Relaxed structures: I4/mmm OsAl2(101) on P63/mmc MoTe2(0001)

4 cells of OsAl2(101) on 5 of MoTe2(0001), with [010] along [1-100]; the film is strained by +0.0% and −2.5% in the plane and +0.9% along its normal. The learned potential PET-MAD placed the film on the substrate, for up to three pairs of terminations. DFT then relaxed up to 6 Å on each side of the interface, with the rest of the substrate held and the rest of the film rigid, and the same atoms of each slab alone.

The interface (64 Al, 20 Mo, 32 Os and 40 Te atoms), relaxed in r2SCAN+rVV10:
156
Lattice="0 6.1415 0 -8.8645 -3.0708 0 0 0 64" pbc="T T F"
Te -7.097 -2.047 7.091
Te -5.324 1.024 7.091
Te -1.778 1.024 7.091
Te -3.551 4.094 7.091
Te -0.005 4.094 7.091
Mo -5.326 -1.023 8.881
Mo -7.099 2.048 8.881
Mo -3.553 2.048 8.881
Mo -0.007 2.048 8.881
Mo -1.78 5.119 8.881
Te -7.098 -2.047 10.674
Te -5.325 1.024 10.674
Te -1.779 1.024 10.674
Te -3.552 4.094 10.674
Te -0.006 4.094 10.674
Te -5.319 -1.024 14.152
Te -7.092 2.047 14.152
Te -3.546 2.047 14.152
Te 0 2.047 14.152
Te -1.773 5.118 14.152
Mo -7.092 -2.047 15.948
Mo -5.319 1.024 15.948
Mo -1.773 1.024 15.948
Mo -3.546 4.094 15.948
Mo 0 4.094 15.948
Te -5.319 -1.024 17.743
Te -7.092 2.047 17.743
Te -3.546 2.047 17.743
Te 0 2.047 17.743
Te -1.773 5.118 17.743
Te -7.092 -2.047 21.272
Te -5.319 1.024 21.272
Te -1.773 1.024 21.272
Te -3.546 4.094 21.272
Te 0 4.094 21.272
Mo -5.319 -1.024 23.067
Mo -7.092 2.047 23.067
Mo -3.546 2.047 23.067
Mo 0 2.047 23.067
Mo -1.773 5.118 23.067
Te -7.092 -2.047 24.863
Te -5.319 1.024 24.863
Te -1.773 1.024 24.863
Te -3.546 4.094 24.863
Te 0 4.094 24.863
Te -8.763 -1.113 28.253
Te -5.254 -1.066 28.32
Te -3.483 1.972 28.321
Te -1.716 5.101 28.442
Te -6.986 2.044 28.482
Mo -8.769 0.777 30.119
Mo -3.63 3.957 30.145
Mo -7.015 -1.885 30.206
Mo -5.122 0.877 30.187
Mo -1.657 1.204 30.163
Te -1.715 5.096 31.628
Te -7.037 1.976 31.8
Te -5.14 -1.08 32.119
Te -3.555 2.009 32.076
Te -8.774 -1.003 32.172
Al -6.592 0.49 34.23
Al -6.595 3.338 34.236
Al -2.018 4.995 34.206
Al -1.996 1.882 34.291
Os -4.756 -1.152 35.007
Os -4.691 1.918 35.134
Os -0.268 0.362 35.176
Os -0.278 3.443 35.161
Al -7.343 -1.164 36.111
Al -2.917 0.354 36.12
Al -2.913 3.464 36.104
Al -7.361 1.91 36.202
Al -5.363 0.369 37.045
Al -5.359 3.449 37.05
Al -0.936 1.904 37.07
Al -0.941 4.977 37.078
Os -7.97 -2.696 38.124
Os -3.553 -1.164 38.086
Os -7.973 0.367 38.115
Os -3.542 1.908 38.099
Al -6.15 -1.166 39.098
Al -1.72 0.373 39.102
Al -6.147 1.905 39.099
Al -1.721 3.436 39.101
Al -8.646 -1.156 40.067
Al -4.213 0.379 40.067
Al -8.646 1.914 40.067
Al -4.213 3.45 40.067
Os -6.851 0.357 41.072
Os -2.419 1.893 41.072
Os -6.851 3.428 41.072
Os -2.419 4.963 41.072
Al -5.056 -1.199 42.075
Al -0.623 0.336 42.075
Al -5.056 1.872 42.075
Al -0.623 3.407 42.075
Al -7.527 -1.156 43.038
Al -3.094 0.379 43.038
Al -7.527 1.914 43.038
Al -3.094 3.45 43.038
Os -5.732 0.357 44.043
Os -1.3 1.893 44.043
Os -5.732 3.428 44.043
Os -1.3 4.963 44.043
Al -8.369 -2.735 45.047
Al -3.937 -1.199 45.047
Al -8.369 0.336 45.047
Al -3.937 1.871 45.047
Al -6.407 -1.156 46.01
Al -1.975 0.379 46.01
Al -6.407 1.914 46.01
Al -1.975 3.45 46.01
Os -4.613 0.357 47.015
Os -0.181 1.893 47.015
Os -4.613 3.428 47.015
Os -0.181 4.963 47.015
Al -7.25 0.336 48.018
Al -2.817 1.871 48.018
Al -7.25 3.407 48.018
Al -2.817 4.942 48.018
Al -5.288 -1.156 48.982
Al -0.856 0.379 48.982
Al -5.288 1.914 48.982
Al -0.856 3.45 48.982
Os -7.926 -1.178 49.987
Os -3.494 0.357 49.987
Os -7.926 1.893 49.987
Os -3.494 3.428 49.987
Al -6.131 0.336 50.99
Al -1.698 1.871 50.99
Al -6.131 3.407 50.99
Al -1.698 4.942 50.99
Al -8.596 -2.726 51.973
Al -4.163 -1.191 51.973
Al -8.596 0.345 51.973
Al -4.163 1.88 51.973
Os -6.777 -1.191 52.938
Os -2.345 0.344 52.938
Os -6.777 1.88 52.938
Os -2.345 3.415 52.938
Al -4.967 0.344 54.027
Al -0.534 1.879 54.027
Al -4.967 3.414 54.027
Al -0.534 4.95 54.027
Al -7.418 0.344 54.956
Al -2.985 1.879 54.956
Al -7.418 3.415 54.956
Al -2.985 4.95 54.956
Os -5.605 -1.189 55.898
Os -1.173 0.346 55.898
Os -5.605 1.881 55.898
Os -1.173 3.417 55.898
Al -8.307 -1.19 56.912
Al -3.874 0.345 56.912
Al -8.307 1.88 56.912
Al -3.874 3.416 56.912

The strained slab of I4/mmm OsAl2(101) alone (64 Al and 32 Os atoms), relaxed in r2SCAN+rVV10:
96
Lattice="0 6.1415 0 -8.8645 -3.0708 0 0 0 35.84" pbc="T T F"
Al -6.412 0.342 6.556
Al -1.98 1.878 6.556
Al -6.412 3.413 6.556
Al -1.98 4.948 6.556
Os -4.665 -1.195 7.541
Os -0.233 0.341 7.541
Os -4.665 1.876 7.541
Os -0.233 3.411 7.541
Al -7.288 -1.196 8.502
Al -2.856 0.34 8.502
Al -7.288 1.875 8.502
Al -2.856 3.41 8.502
Al -5.306 0.339 9.458
Al -0.874 1.874 9.458
Al -5.306 3.409 9.458
Al -0.874 4.945 9.458
Os -7.91 -2.734 10.508
Os -3.478 -1.199 10.508
Os -7.91 0.337 10.508
Os -3.478 1.872 10.508
Al -6.09 -1.2 11.486
Al -1.658 0.335 11.486
Al -6.09 1.871 11.486
Al -1.658 3.406 11.486
Al -8.585 -1.191 12.46
Al -4.153 0.344 12.46
Al -8.585 1.88 12.46
Al -4.153 3.415 12.46
Os -6.791 0.323 13.464
Os -2.359 1.858 13.464
Os -6.791 3.393 13.464
Os -2.359 4.929 13.464
Al -4.995 -1.234 14.468
Al -0.563 0.301 14.468
Al -4.995 1.837 14.468
Al -0.563 3.372 14.468
Al -7.466 -1.191 15.431
Al -3.034 0.344 15.431
Al -7.466 1.88 15.431
Al -3.034 3.415 15.431
Os -5.672 0.323 16.436
Os -1.24 1.858 16.436
Os -5.672 3.393 16.436
Os -1.24 4.929 16.436
Al -8.309 -2.769 17.439
Al -3.877 -1.234 17.439
Al -8.309 0.301 17.439
Al -3.877 1.837 17.439
Al -6.347 -1.191 18.403
Al -1.915 0.344 18.403
Al -6.347 1.88 18.403
Al -1.915 3.415 18.403
Os -4.553 0.323 19.408
Os -0.121 1.858 19.408
Os -4.553 3.393 19.408
Os -0.121 4.929 19.408
Al -7.19 0.301 20.411
Al -2.757 1.837 20.411
Al -7.19 3.372 20.411
Al -2.757 4.908 20.411
Al -5.228 -1.191 21.375
Al -0.796 0.344 21.375
Al -5.228 1.88 21.375
Al -0.796 3.415 21.375
Os -7.866 -1.213 22.379
Os -3.434 0.323 22.379
Os -7.866 1.858 22.379
Os -3.434 3.393 22.379
Al -6.071 0.301 23.383
Al -1.638 1.837 23.383
Al -6.071 3.372 23.383
Al -1.638 4.908 23.383
Al -8.536 -2.761 24.366
Al -4.103 -1.226 24.366
Al -8.536 0.31 24.366
Al -4.103 1.845 24.366
Os -6.717 -1.226 25.33
Os -2.285 0.31 25.33
Os -6.717 1.845 25.33
Os -2.285 3.381 25.33
Al -4.907 0.309 26.42
Al -0.474 1.844 26.42
Al -4.907 3.38 26.42
Al -0.474 4.915 26.42
Al -7.357 0.309 27.349
Al -2.925 1.845 27.349
Al -7.357 3.38 27.349
Al -2.925 4.916 27.349
Os -5.545 -1.224 28.291
Os -1.113 0.311 28.291
Os -5.545 1.847 28.291
Os -1.113 3.382 28.291
Al -8.246 -1.225 29.305
Al -3.814 0.31 29.305
Al -8.246 1.846 29.305
Al -3.814 3.381 29.305
